Relaxed structures from a DFT study of interstitial O near the interface of amorphous HfO2 on amorphous In3GaZn2O8

They can include metastable forms and reference structures, such as a clean host or a free molecule. Learned potentials proposed many of the starting structures, and made any amorphous part.

A periodic cell (Ga10Hf40In30O161Zn20), relaxed in r2SCAN:
261
Lattice="11 0 0 0 11 0 0 0 26.6804" pbc="T T T"
O 4.35 5.719 0.332
In 1.729 9.242 0.269
O 5.061 10.998 0.522
Ga 0.848 4.071 0.744
O 3.475 8.245 0.735
In 9.63 1.826 0.947
O 10.521 5.386 0.916
Zn 5.061 1.871 1.063
O 0.406 7.777 1.133
O 6.993 5.294 1.433
Zn 6.912 7.39 1.428
O 7.431 9.631 1.477
O 8.861 7.33 1.598
In 9.63 9.381 1.798
O 0.58 2.608 1.916
O 0.72 10.193 1.925
In 1.874 0.943 2.011
O 1.941 5.029 2.005
In 4.86 9.495 1.962
In 3.66 6.487 2.107
Zn 7.229 0.413 2.232
In 8.879 5.258 2.327
O 3.562 2.161 2.395
Ga 0.734 6.444 2.407
O 9.245 0.397 2.479
O 6.401 2.262 2.511
Zn 5.917 4.112 2.467
O 9.131 3.193 2.746
O 5.384 7.598 2.765
O 3.141 10.404 2.964
Zn 3.02 3.778 3.315
O 2.123 7.314 3.306
O 4.587 5.01 3.485
O 5.811 10.7 3.526
O 10.517 5.889 3.671
In 1.567 9.226 3.742
Zn 4.294 0.88 3.787
Zn 7.749 2.413 3.945
O 10.286 9.081 3.898
In 10.977 3.411 3.962
O 0.699 1.29 4.237
O 7.889 5.633 4.22
In 9.971 0.123 4.521
In 5.769 6.585 4.659
In 9.248 7.371 4.666
O 1.853 3.872 4.837
O 8.032 0.693 4.937
O 7.288 8.09 4.893
In 6.658 9.95 5.313
O 3.541 1.414 5.425
O 7.041 3.096 5.643
O 9.775 3.654 5.628
O 3.864 6.908 5.734
Ga 8.071 4.652 5.825
O 1.865 9.185 5.806
In 1.565 1.352 6.184
In 2.615 5.26 6.211
O 6.3 5.489 6.342
O 4.751 9.729 6.324
O 10.72 0.099 6.524
O 9.884 8.002 6.539
Ga 3.397 8.461 6.587
Ga 4.27 0.455 6.833
Zn 5.479 3.588 6.84
In 7.643 1.456 6.939
Zn 0.319 9.221 6.977
O 7.485 10.382 7.187
O 5.579 1.591 7.394
O 8.796 5.37 7.401
O 0.965 5.587 7.381
O 3.815 4.229 7.502
In 10.533 4.025 7.652
O 2.714 0.382 7.776
O 0.853 2.354 7.905
Ga 9.104 7.115 7.902
O 9.074 2.348 8.085
Zn 6.387 6.05 8.142
O 2.949 8.128 8.396
In 10.34 0.609 8.567
O 7.498 7.612 8.703
O 6.353 4.077 8.788
O 0.544 9.762 8.881
Zn 1.323 6.65 8.953
In 7.028 9.781 9.089
O 10.349 7.056 9.261
Zn 5.418 1.363 9.407
Zn 2.057 2.143 9.394
In 2.668 10.037 9.415
O 4.935 10.442 9.536
In 4.348 4.456 9.567
O 7.284 1.174 9.699
O 9.083 10.052 9.72
In 8.034 3.377 9.764
O 10.046 4.279 9.78
O 5.299 6.424 9.802
O 3.97 2.459 9.869
O 2.624 5.598 10.106
Ga 10.523 8.805 10.262
O 10.432 1.263 10.512
In 3.602 7.418 10.504
O 2.252 0.591 10.691
Ga 9.793 5.928 10.789
O 1.274 7.816 10.754
In 7.053 7.128 10.896
O 6.576 9.123 11.101
O 1.63 3.044 11.185
O 7.993 5.292 11.152
In 8.553 0.6 11.26
O 9.156 7.696 11.343
O 3.434 9.249 11.441
Ga 5.087 10.142 11.55
In 10.601 3.076 11.669
O 8.484 2.728 11.77
Zn 0.759 0.404 11.855
In 3.534 1.943 11.929
O 10.854 9.688 12.034
O 4.043 4.067 12.051
In 2.042 4.882 12.05
O 5.396 0.899 12.215
O 10.845 5.249 12.172
O 4.271 6.849 12.614
O 5.792 6.728 12.696
In 1.35 8.318 12.796
Zn 8.065 4.271 12.923
O 8.046 10.705 13.018
In 9.169 8.841 13.124
O 10.769 1.48 13.16
Ga 4.954 5.04 13.269
O 2.569 0.973 13.539
O 2.047 6.404 13.509
O 5.167 9.847 13.625
O 6.394 4.042 13.78
O 1.184 3.86 13.918
O 10.671 7.573 13.942
Zn 5.949 8.147 14.131
Hf 6.338 0.417 14.206
O 7.787 7.85 14.209
Zn 3.359 10.367 14.342
O 9.249 4.641 14.405
Hf 0.096 5.649 14.39
Zn 9.761 0.699 14.714
Hf 1.163 2.021 14.69
O 2.276 8.752 14.66
O 4.323 5.269 15.004
O 5.201 1.924 15.086
O 8.046 0.432 15.397
Hf 3.112 6.939 15.35
O 0.455 10.898 15.37
Zn 8.376 6.732 15.585
O 10.413 2.396 15.69
O 4.871 7.957 15.707
Hf 5.849 3.895 15.771
O 1.549 5.797 15.979
O 5.812 10.729 16.148
O 2.453 2.379 16.219
O 10.062 5.969 16.275
O 3.086 10.732 16.29
O 7.509 2.81 16.378
Hf 9.28 3.893 16.403
O 6.985 5.456 16.357
Hf 1.351 9.725 16.673
Hf 4.329 1.209 16.836
O 7.629 7.924 17.088
Hf 5.801 8.928 17.221
Hf 7.792 0.929 17.327
O 4.674 3.397 17.332
O 2.488 7.831 17.297
O 10.793 8.294 17.399
O 0.116 4.084 17.62
Hf 0.654 6.432 17.71
O 9.478 10.681 17.662
Hf 1.999 3.318 17.906
O 8.629 4.646 18.209
O 5.937 1.27 18.301
O 9.218 2.056 18.296
Hf 7.09 6.017 18.337
Hf 9.031 8.81 18.346
O 5.29 7.379 18.444
O 4.481 9.9 18.536
O 7.22 10.035 18.527
O 1.281 10.66 18.477
O 3.353 1.887 18.67
O 2.188 5.153 18.771
O 0.888 2.123 19.135
Hf 10.474 0.553 19.244
O 5.98 4.809 19.332
Hf 5.23 2.998 19.427
Hf 10.036 3.663 19.442
Hf 3.587 8.14 19.36
O 10.674 5.852 19.53
O 8.348 7.178 19.504
O 1.467 7.697 19.74
O 9.999 9.482 20.015
Hf 5.906 10.707 20.044
Hf 2.496 0.662 20.077
O 6.812 2.416 20.503
O 4.508 1.032 20.724
O 9.818 1.927 20.734
O 8.7 4.492 20.74
Hf 1.52 5.757 20.665
O 3.614 6.595 20.681
O 2.714 9.689 20.731
O 5.097 9.046 20.922
O 0.64 0.169 21.014
O 4.285 3.686 21.135
O 0.474 3.978 21.061
Hf 9.292 6.336 21.15
Hf 0.701 9.062 21.197
O 7.336 10.664 21.4
O 2.299 1.914 21.712
O 0.098 6.971 21.902
Hf 7.481 3.457 21.99
Hf 0.32 2.128 22.087
O 8.029 7.609 22.102
Hf 4.402 5.483 22.21
O 6.414 5.187 22.387
Hf 4.145 2.136 22.642
O 2.262 5.618 22.555
Hf 3.91 9.12 22.584
Hf 8.207 9.523 22.673
O 1.963 8.551 22.826
O 10.222 9.395 22.808
O 4.192 0.018 23.116
O 8.86 5.363 23.099
O 6.184 2.343 23.261
O 8.884 2.602 23.291
O 4.808 7.356 23.285
O 4.038 4.041 23.62
O 0.611 0.656 23.738
O 0.436 3.232 23.823
Hf 7.261 6.577 23.806
Hf 1.353 6.857 23.832
O 7.275 8.639 24.275
O 8.613 10.913 24.273
Hf 9.729 4.187 24.543
O 3.214 1.825 24.558
Hf 7.514 1.701 24.694
Hf 10.509 10.237 24.699
O 6.132 0.174 24.932
O 10.932 5.895 24.911
O 3.742 9.184 24.866
O 5.759 5.775 25.002
O 2.805 6.291 25.064
O 0.587 8.49 25.249
Hf 4.125 0.106 25.26
Hf 1.181 1.879 25.278
O 8.062 3.494 25.52
O 8.399 6.265 25.51
Hf 3.873 4.296 25.589
Hf 4.488 7.367 25.59
Hf 7.286 9.874 26.078
O 10.844 0.555 26.215
O 10.613 3.115 26.204
O 9.295 9.136 26.226
O 5.315 3.122 26.324
O 2.183 3.498 26.287
Zn 6.771 4.681 26.308
Hf 10.036 7.101 26.355
O 2.386 0.299 26.515
O 6.038 8.279 26.567
O 7.918 0.949 26.666

A periodic cell (Ga10Hf40In30O161Zn20), relaxed in r2SCAN:
261
Lattice="11 0 0 0 11 0 0 0 26.6804" pbc="T T T"
O 4.349 5.719 0.332
In 1.728 9.242 0.269
O 5.061 10.998 0.523
Ga 0.847 4.071 0.744
O 3.474 8.245 0.735
In 9.63 1.826 0.948
O 10.52 5.386 0.916
Zn 5.06 1.871 1.064
O 0.405 7.777 1.133
O 6.992 5.294 1.433
Zn 6.911 7.39 1.429
O 7.431 9.631 1.478
O 8.86 7.33 1.598
In 9.63 9.381 1.798
O 0.58 2.608 1.916
O 0.72 10.193 1.925
In 1.873 0.943 2.012
O 1.94 5.029 2.005
In 4.859 9.495 1.962
In 3.659 6.487 2.107
Zn 7.228 0.413 2.232
In 8.879 5.258 2.327
O 3.562 2.161 2.395
Ga 0.734 6.444 2.407
O 9.244 0.397 2.479
O 6.401 2.262 2.511
Zn 5.917 4.112 2.467
O 9.131 3.193 2.746
O 5.383 7.598 2.765
O 3.14 10.404 2.965
Zn 3.02 3.778 3.315
O 2.122 7.314 3.306
O 4.586 5.01 3.485
O 5.811 10.7 3.526
O 10.516 5.889 3.671
In 1.566 9.226 3.742
Zn 4.294 0.88 3.788
Zn 7.748 2.413 3.945
O 10.285 9.081 3.898
In 10.976 3.411 3.962
O 0.698 1.29 4.237
O 7.888 5.633 4.22
In 9.971 0.124 4.521
In 5.768 6.585 4.659
In 9.248 7.371 4.667
O 1.852 3.873 4.837
O 8.031 0.693 4.937
O 7.287 8.09 4.893
In 6.658 9.95 5.313
O 3.54 1.414 5.425
O 7.041 3.096 5.643
O 9.774 3.654 5.628
O 3.864 6.908 5.734
Ga 8.071 4.652 5.825
O 1.864 9.184 5.806
In 1.564 1.352 6.184
In 2.614 5.26 6.212
O 6.299 5.489 6.342
O 4.751 9.729 6.324
O 10.719 0.099 6.524
O 9.884 8.002 6.539
Ga 3.397 8.461 6.588
Ga 4.269 0.455 6.833
Zn 5.479 3.588 6.84
In 7.643 1.456 6.939
Zn 0.318 9.221 6.977
O 7.485 10.382 7.187
O 5.578 1.591 7.394
O 8.796 5.37 7.401
O 0.965 5.587 7.382
O 3.815 4.229 7.502
In 10.533 4.025 7.653
O 2.713 0.381 7.775
O 0.853 2.354 7.905
Ga 9.104 7.115 7.902
O 9.074 2.348 8.085
Zn 6.386 6.05 8.142
O 2.949 8.128 8.397
In 10.339 0.609 8.567
O 7.498 7.612 8.703
O 6.352 4.077 8.788
O 0.543 9.762 8.881
Zn 1.323 6.65 8.953
In 7.028 9.781 9.089
O 10.348 7.056 9.261
Zn 5.418 1.363 9.407
Zn 2.057 2.143 9.395
In 2.667 10.037 9.415
O 4.934 10.442 9.536
In 4.348 4.456 9.567
O 7.283 1.174 9.699
O 9.082 10.052 9.72
In 8.034 3.377 9.764
O 10.045 4.279 9.781
O 5.298 6.424 9.802
O 3.97 2.459 9.869
O 2.623 5.598 10.106
Ga 10.522 8.805 10.262
O 10.432 1.263 10.512
In 3.601 7.418 10.504
O 2.252 0.592 10.691
Ga 9.792 5.928 10.789
O 1.273 7.816 10.754
In 7.052 7.128 10.896
O 6.575 9.123 11.101
O 1.629 3.044 11.185
O 7.993 5.292 11.152
In 8.553 0.601 11.261
O 9.155 7.696 11.343
O 3.433 9.25 11.441
Ga 5.086 10.143 11.55
In 10.601 3.076 11.669
O 8.483 2.728 11.77
Zn 0.759 0.404 11.856
In 3.533 1.943 11.929
O 10.853 9.688 12.034
O 4.043 4.068 12.051
In 2.041 4.882 12.05
O 5.395 0.899 12.216
O 10.844 5.249 12.172
O 4.271 6.849 12.614
O 5.791 6.728 12.696
In 1.349 8.318 12.796
Zn 8.064 4.271 12.923
O 8.046 10.705 13.018
In 9.168 8.841 13.124
O 10.768 1.48 13.16
Ga 4.953 5.041 13.269
O 2.568 0.973 13.539
O 2.046 6.405 13.509
O 5.166 9.847 13.625
O 6.393 4.042 13.78
O 1.183 3.86 13.918
O 10.67 7.573 13.942
Zn 5.949 8.147 14.131
Hf 6.337 0.417 14.206
O 7.786 7.851 14.21
Zn 3.358 10.368 14.342
O 9.249 4.641 14.405
Hf 0.096 5.649 14.39
Zn 9.761 0.699 14.714
Hf 1.162 2.021 14.69
O 2.275 8.752 14.66
O 4.323 5.269 15.004
O 5.2 1.924 15.086
O 8.046 0.432 15.397
Hf 3.111 6.939 15.35
O 0.454 10.898 15.37
Zn 8.375 6.732 15.586
O 10.413 2.396 15.69
O 4.87 7.957 15.707
Hf 5.848 3.895 15.771
O 1.549 5.797 15.979
O 5.812 10.729 16.148
O 2.453 2.379 16.219
O 10.062 5.969 16.276
O 3.085 10.732 16.291
O 7.509 2.81 16.378
Hf 9.279 3.893 16.403
O 6.985 5.456 16.357
Hf 1.351 9.725 16.674
Hf 4.329 1.209 16.836
O 7.628 7.924 17.088
Hf 5.8 8.928 17.221
Hf 7.791 0.929 17.327
O 4.674 3.397 17.332
O 2.487 7.831 17.297
O 10.792 8.294 17.399
O 0.116 4.085 17.62
Hf 0.653 6.432 17.71
O 9.478 10.681 17.662
Hf 1.998 3.318 17.906
O 8.628 4.646 18.209
O 5.937 1.271 18.302
O 9.217 2.057 18.297
Hf 7.089 6.017 18.337
Hf 9.031 8.81 18.346
O 5.29 7.38 18.444
O 4.481 9.901 18.536
O 7.219 10.035 18.527
O 1.28 10.66 18.477
O 3.352 1.887 18.67
O 2.187 5.153 18.771
O 0.887 2.123 19.136
Hf 10.473 0.553 19.245
O 5.979 4.81 19.332
Hf 5.229 2.998 19.427
Hf 10.036 3.663 19.442
Hf 3.587 8.14 19.36
O 10.674 5.852 19.53
O 8.347 7.178 19.504
O 1.466 7.697 19.74
O 9.998 9.482 20.016
Hf 5.905 10.707 20.044
Hf 2.495 0.662 20.077
O 6.811 2.417 20.503
O 4.507 1.032 20.724
O 9.817 1.927 20.734
O 8.699 4.493 20.739
Hf 1.519 5.757 20.665
O 3.614 6.595 20.682
O 2.714 9.689 20.731
O 5.096 9.046 20.922
O 0.639 0.17 21.014
O 4.284 3.686 21.135
O 0.473 3.978 21.061
Hf 9.291 6.336 21.151
Hf 0.7 9.062 21.197
O 7.335 10.664 21.4
O 2.298 1.914 21.712
O 0.097 6.971 21.902
Hf 7.481 3.458 21.991
Hf 0.319 2.129 22.087
O 8.029 7.609 22.102
Hf 4.401 5.483 22.21
O 6.414 5.187 22.387
Hf 4.144 2.137 22.643
O 2.261 5.618 22.556
Hf 3.909 9.12 22.584
Hf 8.206 9.523 22.673
O 1.962 8.552 22.826
O 10.221 9.396 22.808
O 4.192 0.018 23.116
O 8.859 5.362 23.098
O 6.183 2.344 23.262
O 8.883 2.602 23.292
O 4.808 7.356 23.285
O 4.037 4.041 23.62
O 0.611 0.656 23.738
O 0.435 3.232 23.823
Hf 7.261 6.577 23.806
Hf 1.352 6.857 23.833
O 7.274 8.639 24.276
O 8.612 10.913 24.273
Hf 9.729 4.187 24.543
O 3.214 1.825 24.559
Hf 7.513 1.701 24.694
Hf 10.509 10.237 24.699
O 6.131 0.174 24.933
O 10.931 5.895 24.911
O 3.741 9.185 24.866
O 5.759 5.775 25.002
O 2.804 6.291 25.065
O 0.586 8.49 25.25
Hf 4.124 0.106 25.26
Hf 1.181 1.879 25.278
O 8.062 3.494 25.52
O 8.399 6.265 25.51
Hf 3.873 4.296 25.589
Hf 4.488 7.367 25.59
Hf 7.286 9.874 26.078
O 10.844 0.555 26.215
O 10.612 3.115 26.204
O 9.294 9.136 26.226
O 5.315 3.122 26.324
O 2.182 3.498 26.287
Zn 6.77 4.681 26.308
Hf 10.035 7.101 26.355
O 2.386 0.299 26.515
O 6.038 8.279 26.567
O 7.917 0.949 26.666

A periodic cell (Ga10Hf40In30O161Zn20), relaxed in r2SCAN:
261
Lattice="11 0 0 0 11 0 0 0 26.6804" pbc="T T T"
O 4.349 5.719 0.33
In 1.729 9.243 0.269
O 5.06 10.997 0.525
Ga 0.848 4.07 0.744
O 3.475 8.245 0.735
In 9.63 1.824 0.95
O 10.52 5.384 0.914
Zn 5.058 1.871 1.066
O 0.407 7.775 1.133
O 6.992 5.292 1.433
Zn 6.912 7.39 1.427
O 7.431 9.628 1.477
O 8.861 7.328 1.599
In 9.631 9.379 1.798
O 0.579 2.608 1.917
O 0.72 10.191 1.926
In 1.872 0.942 2.017
O 1.941 5.028 2.004
In 4.858 9.494 1.965
In 3.659 6.485 2.105
Zn 7.226 0.408 2.234
In 8.879 5.254 2.324
O 3.561 2.16 2.398
Ga 0.735 6.443 2.406
O 9.242 0.395 2.482
O 6.398 2.258 2.516
Zn 5.918 4.11 2.468
O 9.128 3.189 2.748
O 5.383 7.596 2.763
O 3.14 10.403 2.968
Zn 3.02 3.778 3.318
O 2.123 7.311 3.308
O 4.586 5.009 3.483
O 5.812 10.695 3.531
O 10.517 5.886 3.669
In 1.567 9.223 3.745
Zn 4.297 0.878 3.789
O 10.286 9.079 3.897
Zn 7.747 2.404 3.95
In 10.976 3.412 3.96
O 0.698 1.288 4.233
O 7.89 5.63 4.217
In 9.97 0.121 4.521
In 5.766 6.585 4.655
In 9.245 7.368 4.661
O 1.851 3.874 4.839
O 8.031 0.685 4.947
O 7.285 8.087 4.894
In 6.657 9.946 5.322
O 3.542 1.414 5.426
O 7.045 3.088 5.649
O 9.78 3.659 5.628
O 3.866 6.911 5.742
Ga 8.072 4.646 5.822
O 1.865 9.182 5.809
In 1.564 1.353 6.179
In 2.613 5.266 6.211
O 6.298 5.48 6.33
O 4.748 9.731 6.33
O 10.72 0.099 6.521
O 9.885 8 6.531
Ga 3.396 8.463 6.597
Ga 4.266 0.457 6.836
Zn 5.479 3.583 6.843
In 7.636 1.447 6.952
Zn 0.315 9.22 6.974
O 7.473 10.374 7.202
O 5.573 1.59 7.404
O 8.795 5.371 7.397
O 0.98 5.597 7.402
O 3.811 4.228 7.497
In 10.54 4.035 7.648
O 2.709 0.385 7.777
O 0.852 2.36 7.894
Ga 9.107 7.116 7.896
O 9.075 2.349 8.082
Zn 6.387 6.058 8.12
O 2.949 8.138 8.409
In 10.336 0.61 8.562
O 7.502 7.614 8.696
O 6.354 4.081 8.784
O 0.529 9.764 8.877
Zn 1.343 6.679 8.968
In 7.015 9.776 9.111
O 10.348 7.055 9.256
Zn 5.414 1.363 9.423
Zn 2.06 2.156 9.377
In 2.647 10.042 9.419
In 4.348 4.474 9.554
O 4.923 10.44 9.559
O 7.281 1.167 9.695
O 9.07 10.047 9.731
In 8.04 3.381 9.755
O 10.065 4.277 9.773
O 5.298 6.439 9.757
O 3.969 2.475 9.862
O 2.652 5.643 10.138
Ga 10.512 8.804 10.267
O 10.437 1.258 10.505
In 3.647 7.451 10.533
O 2.232 0.609 10.68
Ga 9.807 5.926 10.78
O 1.245 7.832 10.758
In 7.063 7.098 10.873
O 8.017 5.267 11.141
O 6.53 9.077 11.121
O 1.637 3.069 11.17
In 8.557 0.603 11.259
O 9.146 7.688 11.338
O 3.381 9.281 11.464
In 10.611 3.076 11.648
Ga 5.064 10.144 11.574
O 8.497 2.721 11.754
Zn 0.75 0.399 11.86
In 3.512 1.944 11.912
O 4.027 4.08 12.045
O 10.822 9.697 12.048
In 2.039 4.902 12.058
O 5.383 0.92 12.2
O 10.85 5.256 12.173
O 5.842 6.422 12.576
O 4.556 7.197 12.601
In 1.33 8.334 12.798
Zn 8.09 4.25 12.919
O 8.019 10.708 13.007
In 9.118 8.832 13.117
O 10.767 1.494 13.157
Ga 5.041 4.888 13.272
O 2.549 0.988 13.53
O 2.087 6.434 13.496
O 5.143 9.903 13.641
O 6.447 3.873 13.809
O 1.191 3.879 13.922
O 10.645 7.578 13.937
Zn 5.845 8.132 14.033
Hf 6.332 0.45 14.207
O 7.694 7.851 14.173
Zn 3.332 10.389 14.344
O 9.245 4.664 14.403
Hf 0.094 5.661 14.39
Zn 9.764 0.706 14.71
Hf 1.156 2.039 14.691
O 2.266 8.754 14.669
O 4.361 5.268 14.951
O 5.165 1.92 15.112
Hf 3.123 6.939 15.336
O 8.049 0.448 15.389
O 0.458 10.912 15.375
Zn 8.347 6.741 15.545
O 10.401 2.413 15.679
O 4.873 7.954 15.698
Hf 5.852 3.876 15.804
O 1.553 5.808 15.969
O 2.442 2.373 16.227
O 5.83 10.741 16.16
O 6.995 5.446 16.349
O 10.055 5.982 16.269
O 3.087 10.724 16.295
O 7.505 2.807 16.406
Hf 9.273 3.909 16.404
Hf 1.347 9.725 16.675
Hf 4.325 1.191 16.858
O 7.638 7.921 17.076
Hf 5.809 8.925 17.201
Hf 7.793 0.919 17.328
O 4.662 3.395 17.346
O 2.493 7.83 17.299
O 10.799 8.296 17.398
O 0.116 4.088 17.614
Hf 0.657 6.433 17.706
O 9.484 10.677 17.657
Hf 1.999 3.314 17.912
O 8.633 4.648 18.212
O 5.941 1.268 18.316
O 9.219 2.049 18.304
Hf 7.094 6.021 18.332
Hf 9.034 8.807 18.342
O 5.299 7.381 18.434
O 4.488 9.9 18.525
O 7.226 10.028 18.525
O 1.282 10.661 18.48
O 3.351 1.883 18.681
O 2.187 5.154 18.766
O 0.884 2.124 19.139
Hf 10.473 0.551 19.247
O 5.984 4.809 19.32
Hf 3.591 8.138 19.349
Hf 5.234 2.998 19.437
Hf 10.038 3.659 19.442
O 10.676 5.854 19.528
O 8.348 7.179 19.502
O 1.469 7.697 19.739
O 10 9.48 20.014
Hf 5.907 10.701 20.04
Hf 2.497 0.659 20.085
O 6.815 2.427 20.513
O 4.513 1.028 20.729
O 9.82 1.926 20.739
O 8.705 4.492 20.74
Hf 1.522 5.759 20.662
O 3.618 6.593 20.674
O 2.717 9.686 20.728
O 5.097 9.042 20.918
O 0.641 0.168 21.018
O 4.283 3.687 21.136
O 0.477 3.979 21.06
Hf 9.294 6.335 21.148
Hf 0.702 9.06 21.195
O 7.339 10.661 21.395
O 2.301 1.913 21.717
O 0.098 6.971 21.901
Hf 7.488 3.464 22
Hf 0.322 2.13 22.09
O 8.033 7.607 22.102
Hf 4.401 5.485 22.209
O 6.414 5.191 22.385
Hf 4.149 2.136 22.645
O 2.264 5.622 22.553
Hf 3.911 9.119 22.581
Hf 8.209 9.523 22.671
O 1.964 8.553 22.825
O 10.223 9.395 22.808
O 4.194 0.016 23.118
O 8.858 5.356 23.098
O 6.187 2.346 23.267
O 8.889 2.6 23.298
O 4.806 7.357 23.284
O 4.038 4.042 23.619
O 0.612 0.656 23.74
O 0.439 3.233 23.825
Hf 7.262 6.577 23.806
Hf 1.354 6.858 23.831
O 7.274 8.639 24.273
O 8.613 10.911 24.274
Hf 9.732 4.186 24.547
O 3.217 1.825 24.56
Hf 7.516 1.7 24.697
Hf 10.51 10.237 24.698
O 6.132 0.174 24.935
O 10.932 5.896 24.909
O 3.74 9.184 24.867
O 5.76 5.776 25.001
O 2.805 6.29 25.063
O 0.588 8.49 25.249
Hf 4.125 0.104 25.261
Hf 1.183 1.877 25.28
O 8.063 3.494 25.523
O 8.4 6.266 25.509
Hf 3.873 4.295 25.588
Hf 4.488 7.366 25.589
Hf 7.287 9.872 26.078
O 10.844 0.553 26.216
O 10.613 3.112 26.205
O 9.296 9.135 26.226
O 5.314 3.123 26.328
O 2.183 3.497 26.288
Zn 6.769 4.681 26.307
Hf 10.037 7.101 26.354
O 2.387 0.3 26.517
O 6.039 8.278 26.565
O 7.919 0.947 26.668
